Relaxed structures from a DFT study of Cu on Ga's site at the Ga core of the 30° Shockley partial in GaAs (F-43m)

They can include metastable forms and reference structures, such as a clean host or a free molecule. Learned potentials proposed many of the starting structures, and made any amorphous part.

The defect in the dipole's cell (As288CuGa287), relaxed in r2SCAN:
576
Lattice="21.4436 -19.6645 0.9696 20.3312 19.6645 -0.8532 0 0 16.0337" pbc="T T T"
As 12.495 9.413 -0.36
Ga 28.743 10.18 -0.259
As 17.197 6.137 -0.182
Ga 26.483 6.915 -0.182
As 19.491 9.396 -0.162
As 26.437 9.369 -0.199
Ga 14.829 10.224 -0.233
Ga 21.81 10.204 -0.154
As 14.852 12.688 -0.206
As 21.917 2.851 -0.065
Ga 17.26 3.685 -0.115
Ga 24.229 3.664 -0.081
As 24.166 6.116 -0.141
Ga 19.52 6.942 -0.147
As 21.807 12.659 -0.122
Ga 17.187 13.494 -0.133
Ga 24.118 13.471 -0.147
As 24.137 15.926 -0.075
Ga 22.019 0.399 0.048
As 17.247 15.95 -0.048
Ga 19.58 16.78 -0.021
As 12.966 -0.458 0.143
Ga 15.211 0.415 0.054
Ga 26.86 -2.852 0.239
Ga 12.985 -2.921 0.289
As 29.294 -6.932 0.401
As 31.635 -3.574 0.397
Ga 10.731 -6.314 0.473
Ga 31.62 -6.059 0.496
As 10.756 -3.903 0.478
As 8.401 -7.04 0.609
Ga 6.101 -2.909 0.722
Ga 33.982 -2.785 0.858
As 6.139 -0.432 0.861
Ga 3.901 0.44 0.966
As 41.217 -0.42 1.098
Ga 38.928 0.421 1.157
As 4.22 2.883 1.202
As 34.154 -0.328 1.296
Ga 6.581 3.686 1.267
As 6.639 6.145 1.369
Ga 34.474 3.758 1.461
As 34.546 6.198 1.53
As 32.171 3.074 1.583
Ga 8.983 6.933 1.557
Ga 11.328 10.26 1.618
As 11.426 2.809 1.683
As 13.69 6.134 1.722
Ga 29.977 6.883 1.735
As 29.919 9.357 1.721
As 9.581 -0.627 1.766
Ga 13.742 3.677 1.799
As 27.655 6.098 1.811
Ga 16.018 6.951 1.807
As 16.001 9.409 1.784
As 22.967 9.383 1.845
Ga 18.328 10.216 1.839
Ga 25.28 10.189 1.811
As 25.267 12.643 1.837
As 25.402 2.849 1.923
As 18.432 2.859 1.913
Ga 27.727 3.637 1.91
Ga 20.747 3.67 1.925
As 20.685 6.123 1.865
Ga 23.003 6.929 1.86
As 18.34 12.673 1.873
Ga 20.661 13.487 1.893
As 23.207 -0.423 2.048
As 30.038 -0.381 1.999
Ga 25.505 0.4 2.012
As 20.709 15.944 1.975
Ga 23.026 16.772 1.958
As 16.273 -0.415 2.115
Ga 11.763 0.395 2.076
Ga 18.571 0.409 2.071
As 18.724 -16.781 2.204
Ga 21.039 -15.954 2.173
As 21.111 -13.499 2.248
As 21.04 -3.685 2.191
Ga 16.406 -2.869 2.217
Ga 23.351 -2.872 2.194
Ga 16.508 -12.661 2.301
Ga 23.43 -12.682 2.259
As 16.509 -10.213 2.331
As 23.454 -10.225 2.289
Ga 18.815 -9.401 2.288
Ga 25.778 -9.41 2.332
As 18.79 -6.95 2.273
As 25.771 -6.952 2.308
Ga 21.101 -6.137 2.257
As 14.114 -3.708 2.308
As 28.057 -3.667 2.287
Ga 30.38 -2.801 2.331
Ga 32.136 0.782 2.312
Ga 14.155 -6.164 2.353
Ga 28.096 -6.125 2.377
Ga 9.556 -3.017 2.409
As 30.45 -10.254 2.485
Ga 11.878 -9.457 2.47
As 11.862 -7.01 2.496
As 32.79 -6.926 2.536
Ga 7.24 -6.217 2.618
As 7.252 -3.769 2.671
Ga 7.493 0.411 2.747
Ga 35.128 -6.133 2.754
As 35.179 -3.666 2.84
Ga 37.54 -2.879 2.934
As 2.83 -0.426 2.975
Ga 0.546 0.422 3.034
As 37.778 -0.425 3.145
Ga 35.507 0.41 3.239
As 7.796 2.826 3.26
As 35.589 2.887 3.443
Ga 10.169 3.588 3.61
As 10.165 6.074 3.594
Ga 33.377 6.978 3.553
As 12.494 9.412 3.649
Cu 31.198 3.627 3.668
As 31.161 6.016 3.695
Ga 12.493 6.935 3.7
Ga 28.754 10.192 3.719
As 14.925 2.856 3.847
As 17.191 6.129 3.827
Ga 26.489 6.925 3.807
As 19.492 9.395 3.844
As 26.443 9.381 3.8
Ga 14.825 10.23 3.775
As 14.843 12.697 3.8
As 28.946 2.834 3.866
As 21.92 2.852 3.938
Ga 17.252 3.674 3.897
Ga 24.228 3.66 3.914
As 24.173 6.116 3.859
Ga 19.516 6.939 3.86
Ga 21.812 10.206 3.852
As 21.818 12.665 3.884
Ga 17.179 13.495 3.879
Ga 24.134 13.48 3.857
As 24.181 15.941 3.929
Ga 22.056 0.402 4.046
Ga 28.828 0.402 3.991
As 17.23 15.952 3.969
Ga 19.56 16.778 3.992
As 26.58 -0.454 4.062
As 19.761 -0.417 4.066
Ga 15.053 0.41 4.088
As 22.183 -16.781 4.169
Ga 24.513 -15.952 4.183
Ga 17.562 -15.949 4.222
As 17.574 -3.69 4.218
As 24.52 -3.704 4.222
Ga 19.876 -2.868 4.186
As 12.729 -0.438 4.199
As 17.644 -13.494 4.293
As 24.587 -13.497 4.267
Ga 19.954 -12.68 4.26
Ga 26.918 -12.684 4.332
As 19.967 -10.225 4.291
Ga 15.353 -9.417 4.35
Ga 22.282 -9.412 4.289
As 15.328 -6.967 4.341
As 22.262 -6.96 4.271
Ga 24.581 -6.152 4.297
Ga 17.63 -6.142 4.28
Ga 12.938 -2.888 4.3
Ga 26.836 -2.882 4.257
As 13.057 -10.249 4.438
As 26.952 -10.222 4.352
As 29.295 -6.928 4.41
As 31.648 -3.579 4.404
Ga 29.285 -9.403 4.461
Ga 10.673 -6.153 4.487
Ga 31.625 -6.065 4.503
As 10.637 -3.671 4.5
As 8.391 -7.017 4.604
Ga 6.171 -2.91 4.722
Ga 34.006 -2.809 4.836
As 6.414 -0.444 4.818
Ga 4.089 0.414 4.937
Ga 32.159 0.789 4.917
As 41.146 -0.421 5.126
As 34.299 -0.361 5.234
Ga 38.86 0.426 5.197
As 4.249 2.872 5.2
Ga 6.597 3.677 5.26
As 6.649 6.139 5.365
Ga 34.484 3.789 5.469
As 34.554 6.219 5.544
Ga 8.989 6.933 5.558
Ga 11.329 10.262 5.626
As 11.385 2.786 5.715
As 32.198 3.055 5.736
As 13.678 6.118 5.735
Ga 29.965 6.911 5.653
As 29.912 9.375 5.695
Ga 27.699 3.642 5.793
Ga 13.723 3.653 5.816
As 27.649 6.105 5.793
Ga 16.01 6.942 5.814
As 15.997 9.403 5.788
Ga 18.327 10.211 5.844
Ga 25.278 10.185 5.811
As 25.261 12.637 5.848
As 30.192 -0.338 5.937
As 25.385 2.848 5.924
As 18.437 2.859 5.918
Ga 20.751 3.67 5.929
As 20.686 6.123 5.87
Ga 23.003 6.928 5.858
As 22.966 9.381 5.85
As 18.342 12.669 5.876
Ga 20.664 13.486 5.895
Ga 23.033 16.778 5.95
Ga 18.589 0.409 6.043
As 20.716 15.943 5.972
As 16.298 -0.421 6.062
As 23.179 -0.427 6.082
Ga 25.466 0.398 6.054
As 18.707 -16.777 6.209
Ga 21.028 -15.951 6.181
As 21.035 -3.687 6.207
Ga 16.408 -2.874 6.211
Ga 23.346 -2.875 6.207
As 21.105 -13.496 6.258
Ga 16.52 -12.655 6.319
Ga 23.425 -12.675 6.27
As 16.511 -10.209 6.349
As 23.453 -10.219 6.298
Ga 18.817 -9.4 6.302
Ga 25.779 -9.404 6.344
As 18.788 -6.949 6.288
As 25.776 -6.946 6.316
Ga 14.16 -6.167 6.345
Ga 21.099 -6.138 6.27
As 14.117 -3.713 6.285
As 28.074 -3.652 6.294
Ga 30.401 -2.77 6.325
Ga 11.623 0.383 6.272
Ga 11.879 -9.458 6.437
As 11.866 -7.014 6.436
Ga 28.105 -6.115 6.389
As 30.452 -10.254 6.49
As 32.788 -6.924 6.547
Ga 7.233 -6.229 6.631
Ga 9.523 -3.015 6.624
As 7.226 -3.785 6.714
Ga 35.124 -6.123 6.764
As 35.164 -3.653 6.86
Ga 37.52 -2.864 6.95
As 2.867 -0.419 6.913
Ga 7.349 0.432 6.947
Ga 0.578 0.422 6.989
As 37.672 -0.402 7.183
As 9.514 -0.62 7.254
Ga 35.369 0.471 7.313
As 7.758 2.852 7.288
As 35.582 2.918 7.47
Ga 10.148 3.606 7.631
As 10.156 6.086 7.605
Ga 33.376 6.994 7.569
Ga 31.048 3.756 7.742
As 31.069 6.197 7.7
Ga 12.49 6.939 7.709
As 12.495 9.414 7.657
Ga 28.739 10.187 7.71
As 17.197 6.138 7.834
Ga 26.479 6.917 7.799
As 26.436 9.371 7.803
Ga 14.828 10.229 7.779
As 14.85 12.694 7.801
Ga 28.986 0.45 7.922
As 14.947 2.855 7.853
As 21.914 2.851 7.948
As 28.791 2.888 7.857
Ga 17.26 3.685 7.9
Ga 24.223 3.664 7.918
As 24.163 6.116 7.863
Ga 19.52 6.943 7.866
As 19.491 9.397 7.853
Ga 21.81 10.204 7.858
As 21.807 12.66 7.893
Ga 17.185 13.496 7.88
Ga 24.118 13.471 7.864
As 24.137 15.926 7.94
As 26.689 -0.408 8.041
As 17.246 15.953 7.963
Ga 19.579 16.78 7.993
As 19.717 -0.415 8.085
Ga 15.212 0.415 8.071
Ga 22.018 0.399 8.068
As 22.19 -16.782 8.165
Ga 24.521 -15.955 8.179
Ga 17.572 -15.948 8.234
As 17.558 -3.684 8.23
As 24.538 -3.684 8.229
Ga 19.862 -2.866 8.197
As 12.967 -0.458 8.159
As 17.647 -13.495 8.31
As 24.59 -13.5 8.267
Ga 19.957 -12.678 8.274
Ga 26.924 -12.695 8.334
As 19.973 -10.223 8.301
Ga 22.288 -9.407 8.3
As 22.272 -6.953 8.28
Ga 17.618 -6.138 8.291
Ga 24.591 -6.138 8.304
Ga 12.985 -2.92 8.305
Ga 26.855 -2.854 8.258
As 13.032 -10.22 8.447
As 26.953 -10.23 8.358
Ga 15.339 -9.41 8.361
As 15.313 -6.958 8.353
As 29.293 -6.934 8.421
As 31.639 -3.578 8.414
Ga 29.285 -9.408 8.468
Ga 10.73 -6.314 8.484
Ga 31.62 -6.062 8.513
As 10.756 -3.903 8.492
As 8.399 -7.035 8.603
Ga 6.101 -2.908 8.735
Ga 33.995 -2.797 8.872
As 6.138 -0.432 8.876
Ga 3.901 0.439 8.982
As 41.208 -0.42 9.108
Ga 38.915 0.418 9.165
As 4.22 2.882 9.217
As 34.154 -0.357 9.288
Ga 6.582 3.685 9.283
As 6.639 6.144 9.386
Ga 34.485 3.758 9.52
As 34.531 6.196 9.554
Ga 8.983 6.932 9.574
Ga 11.328 10.259 9.634
As 11.427 2.81 9.7
As 32.194 2.988 9.71
As 13.691 6.136 9.739
Ga 29.905 7.008 9.701
As 29.892 9.442 9.716
As 9.581 -0.626 9.781
Ga 13.743 3.678 9.816
As 27.623 6.133 9.814
Ga 16.019 6.954 9.822
As 16 9.413 9.799
Ga 25.28 10.191 9.817
As 25.267 12.644 9.849
As 18.431 2.86 9.929
As 25.373 2.855 9.936
Ga 20.745 3.672 9.939
Ga 27.667 3.678 9.882
As 20.685 6.125 9.879
Ga 23.001 6.932 9.868
As 22.967 9.385 9.858
Ga 18.329 10.218 9.854
As 18.338 12.675 9.888
Ga 20.661 13.487 9.908
As 30.031 -0.409 9.977
Ga 25.513 0.404 10.034
As 20.707 15.944 9.99
Ga 23.026 16.77 9.973
As 16.274 -0.413 10.133
As 23.213 -0.42 10.07
Ga 11.763 0.395 10.092
Ga 18.572 0.411 10.09
As 18.724 -16.786 10.213
Ga 21.04 -15.956 10.184
As 21.04 -3.684 10.209
Ga 16.407 -2.866 10.235
Ga 23.352 -2.869 10.211
As 21.111 -13.502 10.266
Ga 16.503 -12.666 10.327
Ga 23.431 -12.684 10.277
As 23.452 -10.228 10.306
Ga 18.813 -9.403 10.307
As 18.789 -6.951 10.291
As 25.767 -6.957 10.324
Ga 21.101 -6.137 10.275
As 14.115 -3.703 10.325
As 28.048 -3.678 10.304
Ga 30.367 -2.818 10.342
As 16.505 -10.217 10.351
Ga 25.776 -9.413 10.35
Ga 14.156 -6.157 10.369
Ga 28.091 -6.133 10.397
Ga 9.556 -3.016 10.424
Ga 32.161 0.646 10.39
As 30.45 -10.256 10.501
Ga 11.879 -9.441 10.484
As 11.863 -6.998 10.512
As 32.791 -6.928 10.552
Ga 7.239 -6.217 10.623
As 7.253 -3.769 10.682
Ga 35.132 -6.142 10.77
Ga 7.492 0.409 10.764
As 35.187 -3.684 10.854
Ga 37.543 -2.885 10.949
As 2.826 -0.428 10.99
Ga 0.54 0.42 11.047
As 37.784 -0.432 11.158
Ga 35.503 0.377 11.253
As 7.795 2.824 11.277
As 35.623 2.862 11.464
Ga 10.169 3.587 11.626
As 10.165 6.073 11.611
Ga 33.379 6.992 11.577
Ga 31.079 3.853 11.701
As 31.051 6.266 11.7
Ga 12.493 6.936 11.717
As 12.495 9.412 11.667
Ga 28.736 10.228 11.739
As 17.193 6.132 11.844
Ga 26.467 6.944 11.823
As 26.435 9.395 11.818
Ga 14.827 10.229 11.793
As 14.844 12.693 11.821
As 14.927 2.858 11.864
As 28.838 2.864 11.868
Ga 17.254 3.677 11.914
Ga 24.213 3.67 11.933
As 24.161 6.123 11.876
Ga 19.519 6.941 11.878
As 19.494 9.397 11.861
Ga 21.815 10.206 11.869
As 21.819 12.664 11.901
Ga 17.178 13.493 11.897
Ga 24.136 13.478 11.874
As 24.182 15.939 11.946
Ga 28.909 0.386 12.006
As 21.912 2.854 11.955
As 17.23 15.95 11.988
Ga 19.56 16.775 12.01
As 19.764 -0.415 12.084
As 26.624 -0.421 12.081
Ga 15.053 0.413 12.105
Ga 22.06 0.404 12.066
As 22.184 -16.784 12.181
Ga 17.582 -15.957 12.238
Ga 24.514 -15.954 12.197
As 17.576 -3.688 12.235
As 24.529 -3.691 12.239
Ga 19.877 -2.867 12.204
As 12.729 -0.434 12.215
As 17.646 -13.5 12.312
As 24.588 -13.499 12.284
Ga 19.955 -12.68 12.278
Ga 26.919 -12.685 12.349
As 19.968 -10.224 12.308
Ga 22.284 -9.409 12.306
As 22.266 -6.955 12.288
Ga 17.631 -6.14 12.297
Ga 24.586 -6.143 12.313
Ga 12.939 -2.884 12.317
Ga 26.846 -2.864 12.273
As 26.952 -10.223 12.368
Ga 15.351 -9.411 12.368
As 15.328 -6.962 12.358
As 29.298 -6.931 12.427
As 31.656 -3.579 12.418
As 13.052 -10.238 12.455
Ga 29.286 -9.404 12.478
Ga 10.672 -6.144 12.505
Ga 31.627 -6.062 12.518
As 10.636 -3.664 12.517
As 8.385 -6.992 12.622
Ga 6.172 -2.917 12.739
As 6.414 -0.448 12.835
Ga 34.036 -2.837 12.866
Ga 32.249 0.644 12.875
Ga 4.087 0.411 12.953
As 41.148 -0.424 13.143
Ga 38.861 0.42 13.215
As 4.247 2.87 13.216
As 34.378 -0.424 13.285
Ga 6.596 3.675 13.277
As 6.649 6.138 13.382
Ga 34.515 3.76 13.485
As 32.237 2.973 13.621
As 34.541 6.197 13.555
Ga 8.988 6.932 13.575
Ga 11.328 10.262 13.643
As 11.384 2.787 13.732
Ga 29.904 7.012 13.728
As 29.892 9.444 13.732
Ga 13.722 3.654 13.834
As 13.678 6.118 13.752
As 27.622 6.136 13.821
Ga 16.011 6.942 13.832
As 15.998 9.402 13.807
Ga 25.279 10.186 13.84
As 18.438 2.861 13.936
As 25.369 2.855 13.942
Ga 27.663 3.68 13.854
As 20.687 6.124 13.89
Ga 23.004 6.93 13.885
As 22.966 9.383 13.872
Ga 18.328 10.211 13.862
As 25.261 12.637 13.871
As 18.343 12.668 13.894
Ga 20.665 13.485 13.913
As 30.242 -0.347 13.975
Ga 20.751 3.672 13.951
As 20.716 15.942 13.99
Ga 23.034 16.776 13.968
As 16.299 -0.419 14.078
As 23.194 -0.421 14.099
Ga 18.589 0.411 14.06
Ga 25.486 0.403 14.075
As 18.724 -16.784 14.225
Ga 21.038 -15.953 14.197
As 21.039 -3.685 14.224
Ga 16.409 -2.871 14.227
Ga 23.35 -2.871 14.224
As 21.108 -13.498 14.274
Ga 16.509 -12.663 14.331
Ga 23.426 -12.675 14.286
As 23.454 -10.22 14.314
Ga 18.814 -9.402 14.318
As 18.788 -6.95 14.305
As 25.776 -6.946 14.332
Ga 21.1 -6.137 14.287
As 14.117 -3.709 14.302
As 28.073 -3.657 14.308
Ga 30.395 -2.777 14.335
Ga 11.623 0.384 14.29
As 16.507 -10.214 14.363
Ga 25.779 -9.405 14.36
Ga 14.161 -6.161 14.363
Ga 28.103 -6.118 14.402
As 30.452 -10.256 14.507
Ga 11.88 -9.446 14.46
As 11.866 -7.005 14.454
As 32.788 -6.925 14.564
Ga 9.522 -3.014 14.643
Ga 7.234 -6.232 14.663
As 7.227 -3.788 14.737
Ga 35.126 -6.135 14.793
As 35.168 -3.673 14.895
As 2.868 -0.42 14.931
Ga 37.522 -2.869 14.973
Ga 0.578 0.422 15.007
Ga 7.348 0.43 14.965
As 37.698 -0.41 15.218
As 9.514 -0.62 15.273
Ga 35.402 0.461 15.348
As 7.757 2.851 15.305
As 35.615 2.913 15.473
Ga 10.147 3.605 15.649
Ga 31.071 3.733 15.622
As 10.155 6.085 15.623
Ga 33.378 6.989 15.582
As 31.076 6.179 15.68
Ga 12.49 6.938 15.726
Ga 29.011 0.457 15.947
As 14.946 2.855 15.871
As 28.808 2.892 15.862
As 19.717 -0.414 16.099
As 26.708 -0.406 16.062
As 22.191 -16.783 16.186
Ga 17.59 -15.951 16.249
Ga 24.521 -15.956 16.197
As 17.558 -3.684 16.246
As 24.541 -3.682 16.246
Ga 19.863 -2.865 16.213
As 17.65 -13.495 16.319
As 24.591 -13.5 16.283
Ga 19.957 -12.677 16.287
As 19.974 -10.222 16.316
Ga 22.289 -9.406 16.316
As 22.274 -6.951 16.296
Ga 17.618 -6.138 16.307
Ga 24.593 -6.136 16.32
Ga 26.924 -12.694 16.35
As 26.954 -10.229 16.374
Ga 15.338 -9.411 16.376
As 15.313 -6.959 16.368
As 13.032 -10.224 16.462
Ga 29.285 -9.407 16.484
